Relaxed structures: LaNb2Fe9

In LaNb2Fe9, one Nb atom in 6 was replaced by Ti, Hf or Ta. All runs used one cell of 36 atoms, in which the atoms and the lattice relaxed.

LaNb2Fe9 (C2/m), spin-polarized, relaxed in PBEsol:
{"group": "C2/m", "cell": {"a": 8.371, "b": 4.832, "c": 8.321, "beta": 109.57}, "sites": [["Fe", "2d", 0, 0.5, 0.5], ["Fe", "4i", 0.0902, 0.5, 0.2641], ["Fe", "4i", 0.1669, 0.5, 0.0006], ["Fe", "8j", 0.1631, 0.2467, 0.7358], ["La", "2a", 0, 0, 0], ["Nb", "4i", 0.1434, 0, 0.4303]]}

LaNb2Fe9 (C2/m), spin-polarized, relaxed in r2SCAN (doubtful):
{"group": "C2/m", "cell": {"a": 8.664, "b": 5.002, "c": 8.508, "beta": 109.83}, "sites": [["Fe", "2d", 0, 0.5, 0.5], ["Fe", "4i", 0.0881, 0.5, 0.2613], ["Fe", "4i", 0.1669, 0.5, 0.0009], ["Fe", "8j", 0.1635, 0.2484, 0.7387], ["La", "2a", 0, 0, 0], ["Nb", "4i", 0.145, 0, 0.4348]]}

Ti substituting for Nb in LaNb2Fe9 (C2/m), 1 in 6, spin-polarized, relaxed in PBEsol (doubtful):
36
Lattice="2.4139 -1.3937 -7.838 0.0004 -8.364 0.0005 -7.244 4.1823 -0.001" pbc="T T T"
La 0 -5.576 -7.811
Fe -2.415 -4.181 -7.834
Fe -4.829 0.001 -7.836
Fe -0.001 -0.001 -7.835
Fe -1.19 -7.673 -5.766
Fe 1.188 -7.673 -5.765
Fe -2.411 -5.556 -5.765
Fe -3.609 -3.492 -5.771
Fe -1.223 -3.498 -5.765
Fe 1.221 -3.497 -5.766
Fe -4.834 -1.374 -5.766
Fe -0.001 -1.378 -5.771
Fe -3.636 0.69 -5.772
Nb -4.828 -5.575 -4.46
Ti -0.001 -5.575 -4.452
Nb -2.415 -1.395 -4.46
Fe -2.413 -6.969 -3.92
Fe -4.832 -2.786 -3.92
Fe 0 -2.789 -3.92
Nb 0 -8.344 -3.382
Nb -2.398 -4.192 -3.377
Nb -4.847 -0.009 -3.383
Fe -1.19 -6.26 -2.074
Fe -4.824 -4.199 -2.071
Fe -0.003 -4.204 -2.074
Fe -6.057 -2.079 -2.077
Fe -3.605 -2.087 -2.071
Fe -1.222 -2.083 -2.071
Fe -2.417 -0.019 -2.073
Fe -6.021 2.103 -2.074
Fe -3.636 2.1 -2.071
Fe -4.828 -5.575 -0.007
Fe -0.001 -5.575 -0.003
Fe -2.415 -1.395 -0.007
La -4.83 0 0
La 0 0.001 0

Ti substituting for Nb in LaNb2Fe9 (C2/m), 1 in 6, spin-polarized, relaxed in r2SCAN (doubtful):
36
Lattice="2.5001 -1.4435 -7.9956 -0.0001 -8.6599 -0.0002 -7.4996 4.3299 0.0004" pbc="T T T"
Fe 0.001 -8.658 -7.99
La 0 -5.773 -7.974
Fe -2.501 -4.33 -7.989
Fe 2.499 -4.332 -7.99
Fe 1.243 -7.944 -5.905
Fe -2.501 -5.763 -5.903
Fe -3.742 -3.613 -5.908
Fe -1.259 -3.612 -5.903
Fe 1.259 -3.613 -5.904
Fe -4.998 -1.434 -5.904
Fe 0.001 -1.434 -5.908
Fe -3.757 0.717 -5.908
Fe -1.242 0.716 -5.904
Ti 0 -5.773 -4.529
Nb -2.499 -1.443 -4.517
Nb -4.999 2.886 -4.517
Fe -5 -2.887 -3.997
Fe 0 -2.887 -3.998
Fe -2.5 1.443 -3.998
Nb 0 -8.646 -3.482
Nb -2.488 -4.337 -3.477
Nb -5.012 -0.007 -3.482
Fe -1.239 -6.487 -2.093
Fe -4.997 -4.339 -2.089
Fe -0.001 -4.344 -2.093
Fe -6.261 -2.158 -2.092
Fe -3.741 -2.163 -2.089
Fe -1.258 -2.16 -2.09
Fe -2.501 -0.009 -2.089
Fe -6.242 2.171 -2.088
Fe -3.758 2.169 -2.09
Fe -4.999 -5.772 -0.006
Fe -0.001 -5.773 -0.011
Fe -2.5 -1.445 -0.006
La -4.999 0.001 0
La 0 -0.001 0

Hf substituting for Nb in LaNb2Fe9 (C2/m), 1 in 6, spin-polarized, relaxed in PBEsol:
36
Lattice="2.4223 -1.3985 -7.8505 0.0005 -8.3937 0.0006 -7.2699 4.1973 -0.0012" pbc="T T T"
La 0 -5.596 -7.842
Fe -2.421 -4.198 -7.845
Fe -4.845 0.009 -7.846
Fe -0.006 -0.006 -7.845
Fe 1.207 -7.726 -5.785
Fe -2.449 -5.577 -5.786
Fe -3.621 -3.505 -5.781
Fe -1.241 -3.484 -5.786
Fe 1.24 -3.483 -5.786
Fe -4.821 -1.379 -5.786
Fe -0.002 -1.383 -5.782
Fe -3.649 0.694 -5.783
Fe -1.211 0.668 -5.787
Hf -0.001 -5.595 -4.475
Nb -2.424 -1.399 -4.465
Nb -4.847 2.799 -4.466
Fe -4.841 -2.801 -3.925
Fe 0 -2.79 -3.924
Fe -2.43 1.396 -3.925
Nb -2.438 -4.188 -3.374
Nb -4.832 0.009 -3.378
Nb -0.001 -0.017 -3.378
Fe -3.648 -6.282 -2.071
Fe -1.201 -6.287 -2.059
Fe -4.847 -4.215 -2.073
Fe -0.002 -4.21 -2.059
Fe -6.071 -2.091 -2.063
Fe -3.619 -2.088 -2.073
Fe -1.23 -2.093 -2.071
Fe -2.42 -0.02 -2.075
Fe -6.039 2.107 -2.076
Fe -7.269 -1.399 0
Fe -2.423 -1.398 -0.011
La -4.847 0 -0.003
La 0 0.001 -0.002
Fe -4.848 2.798 -0.011

Hf substituting for Nb in LaNb2Fe9 (C2/m), 1 in 6, spin-polarized, relaxed in r2SCAN (doubtful):
36
Lattice="2.5053 -1.4464 -8.0153 0 -8.6788 0 -7.516 4.3394 0" pbc="T T T"
Fe -2.503 -4.341 -8.007
Fe -5.012 0.001 -8.007
Fe -0.002 0.001 -8.007
Fe 1.252 -7.976 -5.924
Fe -2.523 -5.776 -5.923
Fe -3.752 -3.62 -5.928
Fe -1.27 -3.606 -5.923
Fe 1.27 -3.606 -5.923
Fe -4.993 -1.436 -5.924
Fe 0 -1.44 -5.927
Fe -3.763 0.72 -5.927
Fe -1.252 0.703 -5.923
Hf 0.001 -5.786 -4.556
Nb -2.505 -1.447 -4.53
Nb -5.01 2.893 -4.53
Fe -5.008 -2.894 -4.007
Fe 0.001 -2.89 -4.006
Fe -2.507 1.444 -4.006
Nb -2.515 -4.334 -3.48
Nb -5 0.006 -3.481
Nb 0 -0.012 -3.481
Fe -1.245 -6.506 -2.085
Fe -5.012 -4.35 -2.093
Fe 0.001 -4.348 -2.085
Fe -6.271 -2.165 -2.081
Fe -3.75 -2.164 -2.093
Fe -1.261 -2.164 -2.094
Fe -2.505 -0.01 -2.089
Fe -6.254 2.175 -2.089
Fe -3.767 2.174 -2.094
Fe -5.009 -5.784 -0.009
Fe -0.003 -5.784 -0.006
La -2.507 -4.338 -0.005
Fe -2.506 -1.449 -0.009
La -5.01 0.001 -0.001
La 0 -0.001 -0.001

Ta substituting for Nb in LaNb2Fe9 (C2/m), 1 in 6, spin-polarized, relaxed in PBEsol:
36
Lattice="2.4146 -1.3941 -7.8436 0.0005 -8.3673 0.0006 -7.247 4.1841 -0.0013" pbc="T T T"
Fe 0.001 -8.367 -7.84
Fe -2.418 -4.182 -7.84
La -2.416 -1.393 -7.84
Fe -4.831 -0.001 -7.841
La -4.832 2.789 -7.841
Fe -1.187 -7.671 -5.772
Fe 1.186 -7.671 -5.77
Fe -2.407 -5.558 -5.771
Fe -3.609 -3.494 -5.772
Fe -1.221 -3.503 -5.771
Fe 1.219 -3.503 -5.772
Fe -4.841 -1.375 -5.771
Fe -0.001 -1.376 -5.773
Fe -3.64 0.689 -5.773
Ta -0.001 -5.578 -4.457
Nb -2.415 -1.394 -4.471
Nb -4.832 2.789 -4.472
Fe -2.411 -6.969 -3.922
Fe -4.837 -2.786 -3.922
Fe 0 -2.794 -3.922
Nb -2.421 -4.18 -3.376
Nb -4.827 0.003 -3.375
Nb 0 -0.005 -3.375
Fe -3.638 -6.264 -2.072
Fe -1.189 -6.265 -2.075
Fe -4.834 -4.202 -2.072
Fe 0.001 -4.205 -2.075
Fe -6.057 -2.081 -2.075
Fe -3.609 -2.08 -2.072
Fe -1.225 -2.084 -2.072
Fe -2.413 -0.019 -2.073
Fe -6.022 2.099 -2.073
Fe 0 -5.578 -0.003
La -2.416 -4.183 -0.001
Fe -2.416 -1.394 -0.006
Fe -4.832 2.789 -0.007

Ta substituting for Nb in LaNb2Fe9 (C2/m), 1 in 6, spin-polarized, relaxed in r2SCAN (doubtful):
36
Lattice="2.4985 -1.4425 -8.0011 0.0001 -8.6561 0.0002 -7.4965 4.3281 -0.0004" pbc="T T T"
Fe 0.001 -8.654 -7.994
Fe -2.502 -4.326 -7.995
La -2.499 -1.442 -7.998
Fe -4.999 -0.002 -7.995
La -4.998 2.885 -7.998
Fe -1.236 -7.932 -5.909
Fe 1.236 -7.932 -5.909
Fe -2.49 -5.76 -5.909
Fe -3.742 -3.61 -5.91
Fe -1.254 -3.619 -5.909
Fe 1.253 -3.62 -5.909
Fe -5.007 -1.433 -5.909
Fe 0 -1.434 -5.91
Fe -3.756 0.717 -5.91
Ta 0 -5.771 -4.521
Nb -2.499 -1.443 -4.521
Nb -4.998 2.885 -4.521
Fe -2.494 -7.211 -4.001
Fe -5.002 -2.883 -4.001
Fe 0 -2.89 -4.001
Nb 0 -8.651 -3.48
Nb -2.495 -4.33 -3.481
Nb -5.002 -0.002 -3.48
Fe -1.238 -6.486 -2.096
Fe -4.998 -4.337 -2.091
Fe 0 -4.341 -2.096
Fe -6.258 -2.158 -2.096
Fe -3.741 -2.159 -2.091
Fe -1.257 -2.16 -2.091
Fe -2.498 -0.009 -2.09
Fe -6.239 2.168 -2.09
Fe -3.756 2.168 -2.091
Fe 0 -5.771 -0.008
La -2.5 -4.327 -0.002
Fe -2.499 -1.442 -0.007
Fe -4.998 2.885 -0.008
